Relaxed surfaces of Mn6Sn2C (Fm-3m)

Miller indices refer to the conventional cell with roughly a = 8.0 Å. A slab's termination, or an adsorbate's site, needn't be the most stable one. Unless it was free, the lattice is the bulk crystal's, which may come from another functional.

A (100) slab (4 C, 24 Mn and 8 Sn atoms, net moment 2.4 μB), relaxed in r2SCAN with the first 18 atoms held:
36
Lattice="5.7061 0 0 0 5.7061 0 0 0 28.6255" pbc="T T F"
Mn 0 0 11.235
Sn 2.853 0 11.249
Sn 0 2.853 11.249
Mn 2.853 2.853 11.262
Mn 1.398 1.398 13.296
Mn 4.308 1.398 13.296
C 2.853 2.853 13.296
Mn 1.398 4.308 13.296
Mn 4.308 4.308 13.296
Sn 2.853 0 15.343
Sn 0 2.853 15.343
Mn 2.853 2.853 15.33
Mn 0 0 15.357
C 0 0 17.391
Mn 1.455 1.455 17.391
Mn 4.251 1.455 17.391
Mn 1.455 4.251 17.391
Mn 4.251 4.251 17.391
Mn 0 0 7.142
Sn 2.853 0 7.052
Sn 0 2.853 7.052
Mn 2.853 2.853 7.166
C 0 0 9.188
Mn 1.445 1.445 9.184
Mn 4.261 1.445 9.184
Mn 1.445 4.261 9.184
Mn 4.261 4.261 9.184
Mn 0 0 19.439
Sn 2.853 0 19.418
Sn 0 2.853 19.418
Mn 2.853 2.853 19.498
Mn 1.417 1.417 21.517
Mn 4.29 1.417 21.517
C 2.853 2.853 21.522
Mn 1.417 4.29 21.517
Mn 4.29 4.29 21.517

A (111) slab (6 C, 36 Mn and 12 Sn atoms), relaxed in r2SCAN:
54
Lattice="5.7061 0 0 0 9.9814 0 0 0 26.0315" pbc="T T F"
Sn 0 0.083 6.895
Sn 2.853 5.073 6.895
Mn 1.394 2.576 7.148
Mn 4.312 2.576 7.148
Mn 1.459 7.567 7.148
Mn 4.247 7.567 7.148
Mn 2.853 0.046 7.204
Mn 0 5.036 7.204
C 2.853 1.726 8.318
C 0 6.717 8.318
Mn 1.379 0.88 9.51
Mn 4.327 0.88 9.51
Sn 0 3.405 9.538
Mn 2.853 3.409 9.463
Mn 1.474 5.871 9.51
Mn 4.232 5.871 9.51
Mn 0 8.399 9.463
Sn 2.853 8.396 9.538
Sn 2.853 1.779 11.838
Mn 1.458 4.284 11.83
Mn 4.248 4.284 11.83
Sn 0 6.769 11.838
Mn 1.395 9.275 11.83
Mn 4.311 9.275 11.83
Mn 0 1.779 11.864
Mn 2.853 6.77 11.864
C 0 3.457 13.016
C 2.853 8.448 13.016
Sn 0 0.145 14.194
Mn 2.853 0.145 14.167
Mn 1.458 2.631 14.202
Mn 4.248 2.631 14.202
Mn 0 5.136 14.167
Sn 2.853 5.136 14.194
Mn 1.395 7.622 14.202
Mn 4.311 7.622 14.202
Mn 1.474 1.044 16.521
Mn 4.232 1.044 16.521
Sn 0 3.51 16.493
Mn 1.379 6.035 16.521
Mn 4.327 6.035 16.521
Sn 2.853 8.5 16.493
Mn 2.853 3.506 16.569
Mn 0 8.497 16.569
C 0 0.198 17.714
C 2.853 5.189 17.714
Mn 0 1.879 18.828
Mn 2.853 6.869 18.828
Mn 1.394 4.339 18.884
Mn 4.312 4.339 18.884
Mn 1.459 9.329 18.884
Mn 4.247 9.329 18.884
Sn 2.853 1.841 19.137
Sn 0 6.832 19.137

A (211) slab (8 C, 48 Mn and 16 Sn atoms, net moment 1.8 μB), relaxed in r2SCAN with the first 27 atoms held:
72
Lattice="5.7061 0 0 0 14.0466 0 0 0 28.4357" pbc="T T F"
Sn 0 5.899 12.13
Mn 2.853 5.891 12.119
C 0 9.411 12.13
Sn 0 12.922 12.13
Mn 2.853 12.93 12.141
Mn 1.398 1.252 12.945
Mn 4.308 1.252 12.945
Mn 1.455 8.228 12.979
Mn 4.251 8.228 12.979
C 2.853 0.069 13.794
Mn 0 3.589 13.805
Sn 2.853 3.581 13.794
Mn 0 10.596 13.782
Sn 2.853 10.604 13.794
Mn 1.455 5.957 14.609
Mn 4.251 5.957 14.609
Mn 1.398 12.934 14.642
Mn 4.308 12.934 14.642
Mn 2.853 1.255 15.446
Sn 0 1.263 15.457
C 0 4.775 15.457
Sn 0 8.286 15.457
Mn 2.853 8.294 15.468
Mn 1.455 3.592 16.306
Mn 4.251 3.592 16.306
Mn 1.398 10.662 16.272
Mn 4.308 10.662 16.272
Sn 2.853 12.998 7.04
Mn 0 12.759 7.238
Mn 1.451 1.192 7.973
Mn 4.255 1.192 7.973
Sn 0 3.624 8.56
C 0 0.019 8.797
Mn 2.853 3.49 8.85
Sn 0 10.454 8.753
Mn 2.853 10.667 8.785
Mn 1.389 5.874 9.616
Mn 4.317 5.874 9.616
Mn 1.444 12.886 9.674
Mn 4.262 12.886 9.674
Sn 2.853 8.211 10.327
Mn 0 1.228 10.458
Sn 2.853 1.193 10.502
C 2.853 4.711 10.455
Mn 0 8.238 10.465
Mn 1.38 3.523 11.3
Mn 4.326 3.523 11.3
Mn 1.448 10.575 11.268
Mn 4.258 10.575 11.268
Mn 0 5.97 17.109
Sn 2.853 5.972 17.124
C 2.853 9.465 17.136
Sn 2.853 12.988 17.09
Mn 0 12.966 17.152
Mn 1.472 1.312 17.946
Mn 4.234 1.312 17.946
Mn 1.409 8.301 17.976
Mn 4.297 8.301 17.976
Sn 0 3.63 18.711
C 0 0.125 18.8
Mn 2.853 3.638 18.804
Mn 2.853 10.668 18.767
Sn 0 10.556 19.005
Mn 1.412 5.976 19.604
Mn 4.294 5.976 19.604
Mn 1.461 12.973 19.614
Mn 4.245 12.973 19.614
Mn 0 1.331 20.405
C 2.853 4.827 20.462
Sn 2.853 1.195 20.662
Mn 1.398 3.629 21.212
Mn 4.308 3.629 21.212

A (211) slab (8 C, 48 Mn and 16 Sn atoms), relaxed in r2SCAN:
72
Lattice="5.7061 0 0 0 14.0466 0 0 0 27.6208" pbc="T T F"
Mn 1.444 10.638 7.248
Mn 4.262 10.638 7.248
Sn 0 13.056 7.758
Sn 0 6.035 7.902
Mn 2.853 6.029 8.044
C 0 9.461 8.005
Mn 2.853 12.918 8.029
Mn 1.387 1.254 8.811
Mn 4.319 1.254 8.811
Mn 1.451 8.292 8.806
Mn 4.255 8.292 8.806
Sn 2.853 3.588 9.502
C 2.853 0.077 9.634
Mn 0 3.625 9.608
Mn 0 10.638 9.677
Sn 2.853 10.596 9.721
Mn 1.43 5.96 10.45
Mn 4.276 5.96 10.45
Mn 1.382 12.938 10.488
Mn 4.324 12.938 10.488
Sn 0 1.275 11.317
Mn 2.853 1.263 11.289
C 0 4.776 11.3
Sn 0 8.297 11.32
Mn 2.853 8.272 11.35
Mn 1.463 3.597 12.131
Mn 4.243 3.597 12.131
Mn 1.399 10.657 12.163
Mn 4.307 10.657 12.163
Mn 0 5.957 12.967
Sn 2.853 5.96 12.978
C 2.853 9.47 12.996
Mn 0 12.993 12.98
Sn 2.853 12.995 12.966
Mn 1.459 1.329 13.785
Mn 4.247 1.329 13.785
Mn 1.394 8.292 13.836
Mn 4.312 8.292 13.836
C 0 0.15 14.626
Sn 0 3.661 14.643
Mn 2.853 10.674 14.642
Mn 2.853 3.664 14.654
Sn 0 10.672 14.656
Mn 1.39 6.023 15.49
Mn 4.316 6.023 15.49
Mn 1.454 13.01 15.458
Mn 4.252 13.01 15.458
Mn 0 1.348 16.272
Sn 2.853 1.323 16.301
C 2.853 4.844 16.321
Sn 2.853 8.345 16.304
Mn 0 8.357 16.332
Mn 1.471 10.728 17.134
Mn 4.235 10.728 17.134
Mn 1.423 3.659 17.171
Mn 4.283 3.659 17.171
Mn 2.853 13.028 17.944
Sn 0 13.07 17.901
Mn 2.853 5.995 18.013
C 0 9.543 17.988
Sn 0 6.032 18.119
Mn 1.402 1.327 18.815
Mn 4.304 1.327 18.815
Mn 1.466 8.366 18.81
Mn 4.24 8.366 18.81
C 2.853 0.158 19.617
Mn 0 3.589 19.576
Mn 0 10.748 19.593
Sn 2.853 3.585 19.719
Sn 2.853 10.61 19.864
Mn 1.409 13.028 20.374
Mn 4.297 13.028 20.374

A (311) slab (10 C, 60 Mn and 20 Sn atoms), relaxed in r2SCAN with the first 28 atoms held:
90
Lattice="9.9814 0 0 -3.4575 10.9651 0 0 0 26.5106" pbc="T T F"
C 1.729 3.425 11.44
C 0 8.908 11.44
Mn 3.397 2.433 12.045
Sn 8.399 2.426 12.049
Mn 7.551 5.172 12.013
Mn 1.669 7.915 12.045
Sn 6.671 7.909 12.049
Mn 5.823 10.655 12.013
Mn 2.561 5.202 12.062
Mn 0.832 10.685 12.062
Sn 1.778 0.427 13.268
Mn 6.78 0.42 13.272
Mn 5.888 3.133 13.255
Mn 0.897 3.163 13.304
Sn 0.049 5.91 13.268
Mn 5.051 5.903 13.272
Mn -0.832 8.646 13.304
Mn 4.159 8.616 13.255
C 6.719 4.91 13.877
C 4.991 10.393 13.877
Mn 4.289 1.175 14.449
Mn 2.561 6.657 14.449
Mn 9.28 1.204 14.498
Sn 3.409 3.911 14.486
Mn 8.388 3.917 14.482
Mn 7.551 6.687 14.498
Sn 1.68 9.393 14.486
Mn 6.659 9.4 14.482
Sn 6.543 4.875 7.045
Sn 4.815 10.357 7.045
Mn 7.645 2.197 7.223
Mn 5.917 7.679 7.223
Sn 0.091 2.946 8.331
Sn -1.638 8.429 8.331
Mn 5.928 0.144 8.396
Mn 0.765 0.156 8.438
Mn -0.964 5.638 8.438
Mn 4.199 5.626 8.396
Mn 5.074 2.948 8.457
Mn 3.345 8.431 8.457
C 6.699 1.916 9.031
C 4.97 7.399 9.031
Sn 3.41 0.933 9.467
Sn 1.681 6.416 9.467
Mn 8.374 0.935 9.642
Mn 2.516 3.675 9.557
Mn 7.556 3.694 9.648
Mn 6.645 6.418 9.642
Mn 0.787 9.158 9.557
Mn 5.828 9.176 9.648
Mn 0.901 1.662 10.792
Mn 0.074 4.431 10.828
Mn -0.827 7.144 10.792
Mn -1.655 9.913 10.828
Mn 5.871 1.667 10.909
Sn 5.034 4.423 10.856
Mn 4.143 7.15 10.909
Sn 3.305 9.905 10.856
Mn 1.824 1.927 15.725
Sn 6.769 1.911 15.72
Mn 0.946 4.62 15.709
Mn 5.9 4.657 15.74
Mn 0.095 7.409 15.725
Sn 5.04 7.393 15.72
Mn -0.783 10.102 15.709
Mn 4.171 10.139 15.74
C 3.492 0.93 16.339
C 1.763 6.413 16.339
Mn -0.626 2.68 16.838
Mn -2.354 8.163 16.838
Sn -1.557 5.402 16.881
Mn 3.409 5.395 16.938
Sn -3.285 10.884 16.881
Mn 1.681 10.878 16.938
Mn 4.305 2.706 16.95
Mn 2.577 8.189 16.95
Mn 6.868 3.381 18.138
Mn 5.14 8.864 18.138
Mn 7.66 0.647 18.163
Mn 2.664 0.651 18.186
Mn 0.936 6.134 18.186
Mn 5.931 6.13 18.163
Sn 1.916 3.462 18.355
Sn 0.187 8.945 18.355
C 8.498 2.395 18.726
C 6.769 7.878 18.726
Mn 0.175 1.423 19.254
Mn -0.677 4.149 19.288
Mn -1.554 6.906 19.254
Mn -2.406 9.631 19.288

A (311) slab (10 C, 60 Mn and 20 Sn atoms), relaxed in r2SCAN:
90
Lattice="9.9814 0 0 -3.4575 10.9651 0 0 0 25.2679" pbc="T T F"
Sn 3.307 3.874 7.074
Sn 1.579 9.357 7.074
Mn 9.143 1.203 7.202
Mn 8.306 3.971 7.238
Mn 7.415 6.686 7.202
Mn 6.577 9.454 7.238
Mn 4.063 1.153 7.265
Mn 2.334 6.635 7.265
C -0.07 2.946 7.802
C -1.799 8.428 7.802
Mn 1.609 1.953 8.312
Sn 6.636 1.955 8.25
Mn 5.749 4.71 8.332
Mn -0.12 7.436 8.312
Sn 4.908 7.438 8.25
Mn 4.02 10.192 8.332
Mn 0.801 4.682 8.353
Mn -0.927 10.165 8.353
Mn 4.147 2.705 9.567
Mn 3.309 5.435 9.59
Sn -1.693 5.458 9.62
Mn 2.418 8.188 9.567
Sn -3.421 10.94 9.62
Mn 1.58 10.918 9.59
Mn -0.845 2.701 9.695
Mn -2.573 8.183 9.695
C 4.98 4.457 10.21
C 3.252 9.94 10.21
Mn 2.557 0.709 10.765
Mn 7.524 0.755 10.795
Sn 1.676 3.443 10.803
Mn 6.643 3.451 10.792
Mn 0.829 6.192 10.765
Mn 5.796 6.238 10.795
Sn -0.053 8.926 10.803
Mn 4.914 8.934 10.792
Sn 5.034 1.457 12.024
Mn -0.839 4.174 12.036
Sn 3.305 6.939 12.024
Mn -2.567 9.657 12.036
Mn 0.059 1.456 12.05
Mn 4.151 4.194 12.084
Mn -1.67 6.939 12.05
Mn 2.422 9.676 12.084
C 1.729 0.456 12.634
C 0 5.939 12.634
Mn 2.567 2.22 13.232
Mn 7.559 2.201 13.184
Mn 1.67 4.939 13.218
Sn 6.676 4.938 13.244
Mn 0.839 7.703 13.232
Mn 5.83 7.684 13.184
Mn -0.059 10.421 13.218
Sn 4.947 10.421 13.244
Mn 0.9 0.203 14.503
Mn 5.914 0.157 14.473
Mn 5.067 2.944 14.476
Sn 0.053 2.951 14.465
Mn 4.186 5.639 14.473
Mn -0.829 5.686 14.503
Sn -1.676 8.434 14.465
Mn 3.338 8.426 14.476
C 6.73 1.938 15.058
C 5.001 7.42 15.058
Sn 3.421 0.937 15.647
Mn 2.573 3.694 15.573
Sn 1.693 6.42 15.647
Mn 0.845 9.177 15.573
Mn 8.401 0.96 15.678
Mn 7.564 3.689 15.701
Mn 6.672 6.442 15.678
Mn 5.835 9.172 15.701
Mn 0.927 1.713 16.915
Mn 5.961 1.685 16.936
Mn -0.801 7.195 16.915
Mn 4.233 7.168 16.936
Mn 0.12 4.441 16.956
Sn 5.074 4.44 17.018
Mn -1.609 9.924 16.956
Sn 3.345 9.922 17.018
C 1.799 3.449 17.466
C 0.07 8.932 17.466
Mn 3.405 2.424 18.03
Mn 7.647 5.242 18.002
Mn 1.676 7.906 18.03
Mn 5.918 10.725 18.002
Mn 2.567 5.192 18.065
Mn 0.838 10.674 18.065
Sn 8.403 2.521 18.194
Sn 6.674 8.003 18.194

A (310) slab (8 C, 48 Mn and 16 Sn atoms), relaxed in r2SCAN:
72
Lattice="8.1896 0 0 0 12.7592 0 0 0 24.513" pbc="T T F"
Mn 0 5.798 7.207
Mn 0 12.188 7.302
Sn 2.06 1.182 7.702
Sn 6.129 1.182 7.702
C 0 7.698 7.78
Mn 2 7.679 7.856
Mn 6.19 7.679 7.856
Mn 0 3.096 8.395
Mn 4.095 3.026 8.474
Mn 0 9.594 8.47
Mn 4.095 9.555 8.459
Sn 2.076 5.037 8.913
Sn 6.114 5.037 8.913
Mn 2.094 11.474 9.086
Mn 6.095 11.474 9.086
C 4.095 11.41 9.195
Mn 4.095 7.009 9.62
Mn 4.095 0.589 9.699
Mn 0 0.611 9.763
Mn 0 7.01 9.807
Mn 2.037 2.499 10.324
Mn 6.153 2.499 10.324
C 0 2.527 10.352
Sn 2.057 8.968 10.381
Sn 6.133 8.968 10.381
Mn 4.095 4.409 10.898
Mn 0 4.475 10.898
Mn 0 10.869 10.99
Mn 4.095 10.827 11.148
Mn 2.072 6.359 11.544
Mn 6.118 6.359 11.544
C 4.095 6.362 11.558
Sn 2.044 -0.001 11.664
Sn 6.145 -0.001 11.664
Mn 4.095 1.916 12.186
Mn 0 1.914 12.326
Mn 0 8.302 12.256
Mn 4.095 8.287 12.256
Sn 2.051 3.831 12.848
Sn 6.139 3.831 12.848
C 0 10.227 12.953
Mn 2.023 10.229 12.967
Mn 6.167 10.229 12.967
Mn 0 5.762 13.363
Mn 4.095 5.719 13.521
Mn 4.095 12.113 13.614
Mn 0 12.179 13.614
Sn 2.038 7.621 14.13
Sn 6.152 7.621 14.13
Mn 2.058 1.33 14.187
C 4.095 1.302 14.16
Mn 6.132 1.33 14.187
Mn 4.095 3.218 14.749
Mn 4.095 9.579 14.704
Mn 0 3.241 14.813
Mn 0 9.58 14.891
C 0 5.179 15.316
Mn 2.001 5.114 15.425
Mn 6.189 5.114 15.425
Sn 2.019 11.552 15.598
Sn 6.171 11.552 15.598
Mn 0 0.804 16.037
Mn 4.095 6.995 16.041
Mn 4.095 0.733 16.117
Mn 0 7.033 16.053
Mn 2.095 8.91 16.655
C 4.095 8.89 16.732
Mn 6.095 8.91 16.655
Sn 2.036 2.648 16.809
Sn 6.154 2.648 16.809
Mn 4.095 4.401 17.21
Mn 4.095 10.791 17.304

A (310) slab (8 C, 48 Mn and 16 Sn atoms, net moment 0.7 μB), relaxed in r2SCAN with the first 31 atoms held:
72
Lattice="8.1896 0 0 0 12.7592 0 0 0 25.8147" pbc="T T F"
Mn 4.095 1.875 10.993
Mn 0 1.952 11.019
Mn 0 8.306 10.968
Mn 4.095 8.281 11.045
Mn 2.061 3.828 11.644
C 4.095 3.828 11.644
Mn 6.128 3.828 11.644
Sn 2.047 10.207 11.644
Sn 6.142 10.207 11.644
Mn 4.095 12.134 12.244
Mn 0 5.703 12.269
Mn 4.095 5.78 12.295
Mn 0 12.108 12.321
Sn 2.047 1.276 12.92
Sn 6.142 1.276 12.92
C 0 7.655 12.92
Mn 2.034 7.655 12.92
Mn 6.156 7.655 12.92
Mn 0 3.203 13.52
Mn 4.095 9.531 13.545
Mn 4.095 3.177 13.597
Mn 0 9.608 13.571
Sn 2.047 5.104 14.196
Sn 6.142 5.104 14.196
Mn 2.061 11.483 14.196
C 4.095 11.483 14.196
Mn 6.128 11.483 14.196
Mn 0 0.599 14.821
Mn 4.095 0.677 14.847
Mn 4.095 7.03 14.795
Mn 0 7.005 14.873
Mn 4.095 9.939 7.257
Sn 1.872 11.481 7.73
Sn 6.318 11.481 7.73
Mn 0 0.656 8.447
Mn 4.095 0.535 8.525
Mn 4.095 7.058 8.522
Sn 2.055 2.527 9.01
Sn 6.135 2.527 9.01
C 4.095 8.987 9.047
Mn 2.045 8.995 9.083
Mn 6.145 8.995 9.083
Mn 4.095 4.422 9.687
Mn 0 10.842 9.72
Mn 0 4.365 9.811
Mn 4.095 10.914 9.825
Sn 2.025 6.374 10.252
Sn 6.164 6.374 10.252
C 0 12.757 10.394
Mn 2.032 12.755 10.398
Mn 6.158 12.755 10.398
C 0 2.582 15.473
Mn 2.036 2.551 15.487
Mn 6.153 2.551 15.487
Sn 2.054 8.934 15.458
Sn 6.136 8.934 15.458
Mn 0 10.919 16.028
Mn 4.095 4.444 16.147
Mn 0 4.51 16.108
Mn 4.095 10.887 16.168
Mn 2.098 6.39 16.725
Mn 6.091 6.39 16.725
C 4.095 6.379 16.762
Sn 2.151 0.1 16.891
Sn 6.038 0.1 16.891
Mn 0 1.823 17.317
Mn 0 8.266 17.404
Mn 4.095 8.304 17.376
Mn 2.005 10.239 17.946
Mn 6.185 10.239 17.946
C 0 10.184 18.026
Mn 0 12.101 18.562
